Relaxed structures: amorphous Si57Al27Y16 oxynitride with 20% N

A learned potential made each cell by melting and quenching, and DFT then relaxed it at 0 K.

A cell of the glass, with its volume free (Al10N12O48Si21Y6), relaxed in r2SCAN+rVV10:
97
Lattice="10.6257 0 0 0 10.6257 0 0 0 10.6257" pbc="T T T"
O 2.435 7.574 0.215
O 7.51 8.273 0.289
N 2.053 0.717 0.374
O 0.565 5.632 0.478
O 4.43 2.123 0.692
Si 2.75 2.235 0.703
Al 7.86 0.755 0.819
N 8.973 4.107 0.919
Si 6.089 8.901 0.992
N 6.233 10.547 1.126
N 6.855 2.357 1.333
Al 7.274 6.551 1.323
O 0.564 9.116 1.37
Si 10.117 5.241 1.554
Si 1.952 8.213 1.628
Si 5.476 1.33 1.726
O 9.148 6.666 1.792
Si 7.735 3.621 2.004
O 3.243 9.144 2.017
O 9.122 0.896 2.166
O 2.255 2.462 2.264
N 6.221 7.828 2.272
Y 0.784 0.482 2.366
O 6.985 5.041 2.411
Al 10.279 7.911 2.45
O 1.287 7.209 2.68
O 10.588 4.655 2.945
N 4.486 0.985 3.126
O 4.831 3.668 3.344
Si 3.631 10.109 3.299
O 8.339 3.05 3.449
Si 8.452 1.39 3.602
Al 3.522 2.601 3.567
O 9.936 9.065 3.701
O 7.037 0.727 3.802
Al 5.728 5.023 3.818
Si 5.601 7.835 3.868
O 4.785 6.46 3.997
O 2.199 10.444 3.987
N 4.727 9.252 4.309
Al 5.701 0.232 4.792
O 9.432 1.124 4.837
Y 9.62 4.551 4.765
N 9.364 6.786 5.033
O 6.826 7.857 5.009
O 2.681 2.911 5.062
N 6.991 5.185 5.205
Si 10.069 8.33 5.162
O 1.451 5.311 5.472
O 1.053 8.084 5.499
Si 7.77 6.675 5.609
Si 1.783 3.79 6.008
O 4.489 0.597 6.072
O 6.06 2.722 6.139
Al 8.841 0.228 6.226
O 0.277 3.201 6.188
Y 3.299 9.263 6.244
O 7.063 10.466 6.242
Si 1.594 6.743 6.282
O 9.552 9.301 6.333
O 8.414 3.611 6.543
Si 6.85 4.076 6.503
O 3.092 7.155 6.569
Al 5.222 1.678 7.234
O 8.035 6.625 7.265
O 5.181 8.759 7.362
Al 9.722 3.096 7.501
O 9.4 1.246 7.647
O 2.337 3.911 7.56
O 0.664 6.546 7.633
Si 6.331 9.864 7.627
O 6.223 4.733 7.871
Al 9.576 6.334 8.207
O 2.468 1.269 8.319
O 5.929 0.575 8.412
O 4.518 2.783 8.396
Y 6.037 6.82 8.524
O 7.378 8.915 8.451
Si 2.928 2.809 8.646
N 9.914 4.531 8.756
O 0.517 10.395 8.922
O 3.818 6.689 9.032
O 2.906 9.391 9.001
Si 9.865 0.729 9.181
Si 2.018 0.121 9.439
O 7.82 2.899 9.409
O 9.466 7.664 9.367
Y 1.757 5.49 9.451
Si 8.454 8.856 9.691
Si 3.575 8.092 9.788
O 10.199 2.163 9.901
Y 5.918 3.661 9.949
Si 9.204 3.549 9.952
N 2.541 3.444 10.14
N 8.785 10.473 10.107
O 5.014 8.498 10.41
O 6.57 5.782 10.461

A cell of the glass, with its volume free (Al10N12O48Si21Y6), relaxed in r2SCAN+rVV10:
97
Lattice="10.5164 0 0 0 10.5164 0 0 0 10.5164" pbc="T T T"
Si 5.469 2.251 0.439
Si 2.338 2.636 0.383
Y 0.119 7.292 0.599
O 5.906 3.737 0.947
O 8.492 9.814 0.854
O 4.49 7.413 0.999
O 8.616 5.892 1.162
O 1.947 6.519 1.178
O 3.048 10.225 1.286
O 8.623 2.891 1.503
O 5.325 1.19 1.644
Si 3.327 6.79 1.916
O 2.251 2.527 1.961
Si 4.308 0.049 2.236
Si 5.506 4.455 2.329
O 4.054 5.301 2.297
Si 8.659 9.1 2.305
N 7.553 7.757 2.45
O 10.232 8.663 2.473
O 5.324 9.375 2.547
O 6.843 5.138 2.865
Si 8.136 6.206 2.858
Al 8.952 2.636 3.143
O 9.844 6.013 3.108
O 4.834 3.383 3.336
Y 1.567 1.058 3.433
O 9.833 1.083 3.363
N 3.083 7.575 3.379
Si 6.484 8.695 3.411
O 3.783 0.643 3.644
N 7.795 9.852 3.642
O 1.593 4.611 3.758
Al 3.324 4.33 3.887
Si 0.121 5.074 4.215
Si 8.599 0.584 4.447
N 7.745 2.053 4.393
O 9.53 3.847 4.384
Y 1.108 7.928 4.368
Y 5.487 1.759 4.738
O 7.922 6.32 4.708
N 5.673 7.864 4.679
Si 4.015 7.309 4.756
O 4.103 5.62 4.958
O 1.143 10.008 4.956
O 1.37 2.155 5.266
O 0.311 6.109 5.445
O 3.672 3.269 5.491
Al 8.006 3.497 5.613
O 6.267 3.635 5.702
Si 6.846 7.081 5.678
O 9.302 0.091 5.826
O 3.057 7.821 5.967
Al 4.939 4.6 6.219
O 6.691 0.497 6.325
O 3.472 0.802 6.319
Si 2.588 2.254 6.261
Si 0.261 10.142 6.334
O 5.965 6.111 6.702
N 7.667 8.164 6.682
O 0.386 8.57 6.816
O 8.675 4.796 6.856
Si 6.856 9.543 7.099
Y 9.603 6.848 7.179
O 8.123 2.515 7.331
O 5.21 9.415 7.377
Si 4.204 0.139 7.619
O 0.66 0.538 7.583
N 2.467 2.817 7.862
Al 6.936 1.414 8.014
O 5.046 1.569 8.05
O 10.503 3.386 8.104
Si 8.903 3.758 8.081
N 4.714 4.354 8.057
Y 2.373 7.852 8.077
O 1.258 6.007 8.178
Al 5.484 5.926 8.433
Al 1.47 4.33 8.525
O 7.537 10.261 8.457
Si 4.034 2.946 8.577
O 3.2 10.117 8.74
Al 0.415 1.718 8.814
O 4.379 7.264 8.939
O 9.246 6.646 9.363
N 8.26 4.135 9.595
O 9.419 1.706 9.71
N 6.536 6.418 9.844
O 1.291 8.745 9.931
N 6.863 1.686 10.06
O 1.521 1.295 10.197
N 3.947 2.487 10.219
O 1.627 3.908 10.213
Si 8.071 5.79 10.155
Si 5.408 7.663 10.223
Al 2.248 10.161 10.242
Al 7.262 10.26 10.237
O 5.904 9.186 10.26
Si 8.333 2.627 10.474

A cell of the glass, with its volume free (Al10N12O48Si21Y6), relaxed in r2SCAN+rVV10:
97
Lattice="10.5843 0 0 0 10.5843 0 0 0 10.5843" pbc="T T T"
O 3.411 3.04 0.075
Si 5.713 4.58 0.253
Si 0.743 1.778 0.496
O 2.005 0.803 0.674
N 0.729 3.45 0.78
O 6.944 5.467 0.835
O 1.966 6.163 0.827
Si 7.507 2.485 0.871
O 4.434 5.37 0.88
O 8.522 7.353 0.851
O 4.559 0.682 0.985
N 5.924 3.062 1.01
Si 4.384 2.343 1.119
Y 0.269 7.615 1.053
Si 7.746 8.737 1.135
Si 9.925 4.243 1.208
O 9.095 9.605 1.471
O 7.514 1.015 1.705
O 8.594 3.411 1.705
N 10.359 1.274 1.815
Si 3.244 5.942 1.767
Si 8.975 0.482 2.179
O 1.447 8.971 2.198
O 10.182 5.497 2.257
O 6.849 8.726 2.486
O 3.779 7.192 2.622
O 4.089 2.492 2.766
Y 5.428 10.491 2.882
O 2.907 4.804 2.993
Si 0.216 1.51 3.447
O 9.303 7.848 3.536
Si 1.876 9.646 3.564
O 1.575 0.659 3.757
Si 4.048 3.763 3.798
Al 9.597 6.124 3.754
O 3.533 9.392 3.848
N 9.227 0.65 3.947
O 6.418 1.233 4.038
O 0.348 2.997 3.996
O 7.765 5.958 4.022
Al 7.286 7.798 3.996
Si 4.045 7.768 4.122
O 5.486 4.462 4.185
Al 1.48 4.295 4.255
O 5.584 7.772 4.485
Al 9.568 9.284 4.589
Si 7.765 1.663 4.808
N 0.949 8.925 4.819
Si 7 4.689 4.873
N 0.4 5.664 4.935
N 7.971 3.331 5.016
N 2.961 3.493 5.061
O 7.843 9.045 5.123
O 3.1 7.054 5.204
Al 1.377 7.144 5.475
O 7.579 0.983 6.273
O 7.24 5.366 6.403
O 9.813 9.725 6.372
Si 0.83 9.463 6.493
Si 3.48 3.113 6.598
O 4.4 1.736 6.732
Y 9.525 4.645 6.668
Al 8.104 9.943 6.707
O 1.496 0.246 6.942
O 4.668 4.195 6.928
O 4.238 9.607 7.033
O 9.212 6.922 7.133
N 1.21 7.93 7.201
Al 7.274 6.994 7.504
O 5.438 6.758 7.649
Si 4.416 0.423 7.722
O 9.097 2.77 7.68
O 2.252 2.983 7.69
O 7.18 8.819 7.714
Y 6.722 2.717 7.922
Si 4.862 5.306 8.14
O 0.457 5.458 8.148
Si 10.574 7.047 8.107
Al 1.665 1.367 8.248
Y 3.483 7.944 8.189
O 8.587 0.18 8.474
O 5.824 0.617 8.548
O 3.372 5.741 8.639
O 3.244 0.74 8.868
Si 9.225 1.683 8.926
Al 7.06 10.015 9.025
O 7.672 6.474 9.085
N 5.771 4.385 9.184
N 0.267 1.527 9.418
O 10.505 7.736 9.547
Y 1.93 4.453 9.698
N 7.959 2.244 9.883
O 3.434 8.888 10.052
O 9.441 5.133 10.481
Si 8.116 6.058 10.502
Al 3.277 10.519 10.513
O 6.848 9.31 10.557

A cell of the glass, with its volume free (Al10N12O48Si21Y6), relaxed in r2SCAN+rVV10:
97
Lattice="10.5198 0 0 0 10.5198 0 0 0 10.5198" pbc="T T T"
O 3.097 1.03 0.04
Si 3.646 6.751 0.1
O 9.255 3.027 0.163
Si 8.432 4.412 0.217
O 7.657 7.147 0.204
Y 4.992 10.12 0.167
O 6.814 4.642 0.318
N 9.955 9.62 0.485
O 2.222 7.075 0.749
O 4.896 6.798 1.112
Al 8.537 8.305 1.212
O 7.27 9.784 1.306
Al 2.631 1.959 1.425
Al 6.529 6.189 1.38
Y 5.547 3.232 1.581
O 0.956 1.35 1.7
O 2.909 3.673 1.707
O 8.672 4.91 1.83
Si 0.225 10.343 1.823
O 10.046 7.166 1.988
Al 1.375 7.543 2.195
O 4.235 1.59 2.266
O 7.355 1.969 2.284
Y 9.683 2.681 2.307
Si 7.69 0.401 2.379
O 7.201 7.471 2.577
O 4.785 9.722 2.65
O 0.404 4.544 2.695
O 5.999 4.971 2.695
N 9.391 0.342 2.85
Si 9.744 5.741 2.772
N 1.196 9.317 2.795
Al 2.206 4.675 2.973
Al 6.129 8.702 3.196
O 2.015 6.377 3.32
Si 4.327 0.559 3.519
N 7.218 10.069 3.859
O 2.772 0.611 4.004
N 9.164 5.903 4.346
Si 1.839 9.828 4.301
Si 8.902 10.279 4.417
O 2.836 3.95 4.535
O 9.831 2.975 4.563
Y 6.316 5.638 4.641
O 5.357 8.041 4.694
N 5.25 1.088 4.827
O 2.863 8.712 4.831
O 9.46 8.872 4.809
O 4.063 5.972 5.098
Si 6.696 0.415 5.304
Al 9.957 4.613 5.331
N 8.315 1.042 5.474
Al 9.082 7.353 5.5
Si 3.669 7.509 5.534
O 0.885 10.372 5.561
Si 2.557 5.089 5.732
O 7.339 7.282 5.913
Si 9.214 2.37 5.98
O 0.979 4.624 6.093
Y 4.421 2.743 6.156
N 6.178 4.055 6.151
O 2.227 6.714 6.167
Si 6.069 8.264 6.236
N 6.753 9.742 6.538
N 8.891 3.892 6.74
O 10.261 7.126 6.742
Si 0.95 0.616 7.027
O 10.427 1.88 6.971
N 4.534 7.997 6.972
O 3.274 4.522 7.123
O 2.391 1.319 7.207
Si 7.322 4.392 7.342
Si 1.175 7.051 7.456
O 6.302 1.245 7.818
O 2.04 8.37 7.921
O 7.403 5.897 7.97
Si 7.034 10.317 8.136
Si 3.613 8.724 8.24
Y 0.106 4.041 8.447
O 0.493 10.345 8.392
O 1.223 5.874 8.524
N 4.419 2.829 8.583
O 3.864 10.287 8.567
O 8.532 0.153 8.67
O 7.182 3.438 8.697
Si 3.317 4.148 8.736
Al 3.091 1.437 8.853
O 9.3 8.212 8.872
Si 6.003 2.372 8.962
Al 8.343 6.786 9.13
O 2.026 3.206 9.151
O 6.327 9.371 9.191
Si 9.743 9.714 9.276
O 9.262 5.347 9.697
O 3.735 5.367 9.714
O 3.976 8.076 9.693
O 5.975 1.685 10.424

A cell of the glass, with its volume free (Al10N12O50Si22Y6), relaxed in r2SCAN+rVV10:
100
Lattice="10.7635 0 0 0 10.7635 0 0 0 10.7635" pbc="T T T"
Si 1.267 0.563 0.089
O 4.446 3.635 0.128
O 7.131 4.075 0.199
O 6.634 7.442 0.176
O 7.159 0.938 0.621
Si 8.579 3.716 0.746
Si 3.424 4.744 0.751
O 10.692 7.12 0.926
O 2.116 8.71 1.011
O 4.221 6.128 1.073
O 9.27 5.032 1.341
O 1.287 0.541 1.725
O 3.971 1.245 1.785
O 8.733 2.634 1.914
Y 10.49 9.368 1.874
O 2.77 4.045 2.002
Si 7.843 1.27 2.093
Si 10.193 6.092 2.065
O 5.555 10.129 2.565
Al 2.557 8.587 2.685
N 8.923 0.13 2.815
Si 5.174 0.919 2.897
Al 2.53 1.087 2.876
O 6.641 7.648 2.854
O 9.221 7.032 3.019
N 6.528 1.886 3.086
O 0.462 5.32 3.068
O 1.018 8.021 3.199
O 4.076 8.037 3.167
Al 1.853 4.285 3.379
Si 5.504 8.701 3.358
Si 7.72 6.775 3.641
O 2.39 10.127 3.666
O 1.661 2.503 3.792
O 7.459 5.18 3.907
Al 6.48 3.466 4.105
O 4.867 4.116 4.113
O 4.109 1.055 4.198
Si 9.438 0.259 4.421
O 2.629 5.381 4.561
O 10.744 9.974 4.557
Y 0.793 6.839 4.934
O 5.911 9.147 4.867
O 10.182 1.654 5.02
Si 4.2 5.191 5.09
O 7.949 7.533 5.123
Si 1.526 10.026 5.096
O 5.123 6.551 5.247
Si 0.964 2.113 5.288
N 8.3 10.43 5.533
Si 7.315 9 5.648
N 1.946 0.782 5.797
Si 3.7 1.015 5.829
O 7.036 3.212 5.765
N 10.211 5.502 6.014
O 1.83 8.696 6.007
O 1.21 3.46 6.145
Y 8.09 5.197 6.134
O 4.081 2.499 6.263
O 4.381 10.68 6.731
N 4.263 5.014 6.833
Si 0.654 4.838 6.926
Si 5.157 6.536 6.967
O 1.664 6.233 7.185
N 7.131 9.171 7.344
Si 8.27 10.578 7.259
O 6.727 6.35 7.403
Al 2.592 7.798 7.434
Al 7.121 2.605 7.463
Si 4.289 3.481 7.549
N 4.399 7.937 7.526
O 8.477 3.726 7.792
Al 5.293 9.585 7.765
O 9.817 10.327 7.796
N 7.637 1.05 8.15
O 3.071 3 8.54
N 5.653 3.094 8.482
N 0.371 4.289 8.518
Si 9.485 4.171 8.952
O 9.971 8.096 9.001
Y 7.754 7.468 9.124
O 2.016 8.212 9.097
O 9.114 5.703 9.331
Si 9.825 9.685 9.303
O 5.446 10.591 9.313
Al 1.715 3.53 9.48
O 5.23 5.858 9.52
Y 0.491 6.527 9.654
Al 7.14 0.257 9.765
Al 5.805 4.243 9.895
O 8.259 9.649 9.863
Y 4.211 1.534 10.113
O 9.48 3.195 10.245
O 2.693 10.582 10.185
Si 2.807 8.928 10.344
O 1.636 2.067 10.41
O 2.191 4.982 10.424
O 4.279 8.322 10.418
N 10.753 10.35 10.501
Si 5.134 6.96 10.729

A cell of the glass, with its volume free (Al11N13O50Si22Y6), relaxed in r2SCAN+rVV10:
102
Lattice="10.9225 0 0 0 10.9225 0 0 0 10.9225" pbc="T T T"
O 1.229 4.152 0.042
O 7.595 2.458 0.108
Si 9.753 7.607 0.231
O 10.6 8.967 0.171
O 8.193 7.942 0.326
O 4.195 10.607 0.508
Y 9.851 2.949 0.571
O 7.242 10.73 0.619
Si 4.922 5.826 0.947
O 6.04 4.554 0.992
O 3.504 5.092 1.249
O 2.338 8.747 1.236
Si 1.774 1.167 1.293
Si 7.312 1.233 1.306
O 2.715 2.518 1.322
Si 2.224 4.07 1.389
O 10.189 6.822 1.603
O 0.283 1.67 1.71
Si 3.414 9.931 1.712
O 5.616 6.973 1.797
O 8.759 1.519 1.983
O 6.106 1.803 2.155
O 9.428 4.274 2.244
O 2.437 0.146 2.388
N 1.286 4.633 2.637
Y 1.333 7.064 2.66
O 4.55 9.376 2.661
Al 9.255 5.97 2.78
O 10.405 10.374 3.147
Al 10.009 1.156 3.202
Si 10.825 4.111 3.394
Al 6.323 7.04 3.397
Y 6.291 3.455 3.451
O 3.142 6.932 3.535
O 8.001 6.761 3.598
O 10.628 2.662 3.998
O 5.446 5.586 3.996
Si 5.114 9.656 4.138
O 6.596 10.288 4.126
O 10.262 5.444 4.21
O 0.152 8.001 4.214
Si 10.558 9.525 4.496
O 8.842 0.981 4.645
Si 4.235 6.584 4.608
N 5.302 8.019 4.735
N 4.793 3.1 4.915
O 4.003 10.465 4.939
O 0.7 10.367 5.447
Al 7.831 10.442 5.361
N 9.244 9.286 5.583
N 7.482 3.039 5.662
Al 2.448 10.487 5.677
Y 9.44 6.986 5.764
Si 3.561 2.575 5.93
O 2.493 1.318 5.989
Si 8.822 2.008 5.96
O 3.668 6.146 6.007
Si 5.938 3.349 6.253
O 2.327 3.616 6.297
O 7.14 7.11 6.411
Al 5.77 8.254 6.539
O 10.302 2.296 6.608
O 2.507 9.122 6.737
O 6.597 9.792 6.749
O 8.288 0.739 6.947
Al 1.112 2.248 7
O 5.977 4.83 7.083
N 4.704 2.636 7.292
O 10.751 7.746 7.423
Si 7.174 5.893 7.479
Y 10.4 9.951 7.478
N 8.756 5.422 7.591
Y 3.457 5.008 7.655
O 1.229 0.572 8.039
N 4.494 7.896 8.033
Al 7.226 10.815 8.055
Si 2.997 8.776 8.197
O 1.497 2.972 8.602
N 1.461 5.649 8.56
Si 0.588 7.095 8.743
Si 5.004 2.066 8.851
O 6.702 6.624 8.875
O 3.436 10.252 8.927
N 5.968 0.722 9.039
O 8.438 9.923 9.004
Si 9.216 5.311 9.179
N 1.672 8.37 9.238
Si 2.32 0.654 9.273
Si 0.945 4.266 9.344
O 10.219 3.993 9.44
Si 5.436 7.475 9.374
O 3.524 1.743 9.474
O 5.615 3.442 9.592
N 10.147 6.643 9.794
O 5.951 8.913 10.018
Al 4.978 10.448 9.957
O 8.03 4.787 10.244
O 4.656 6.449 10.372
Al 7.676 9.408 10.526
Si 6.779 3.822 10.644
N 1.567 0.301 10.731
Al 1.321 9.354 10.797
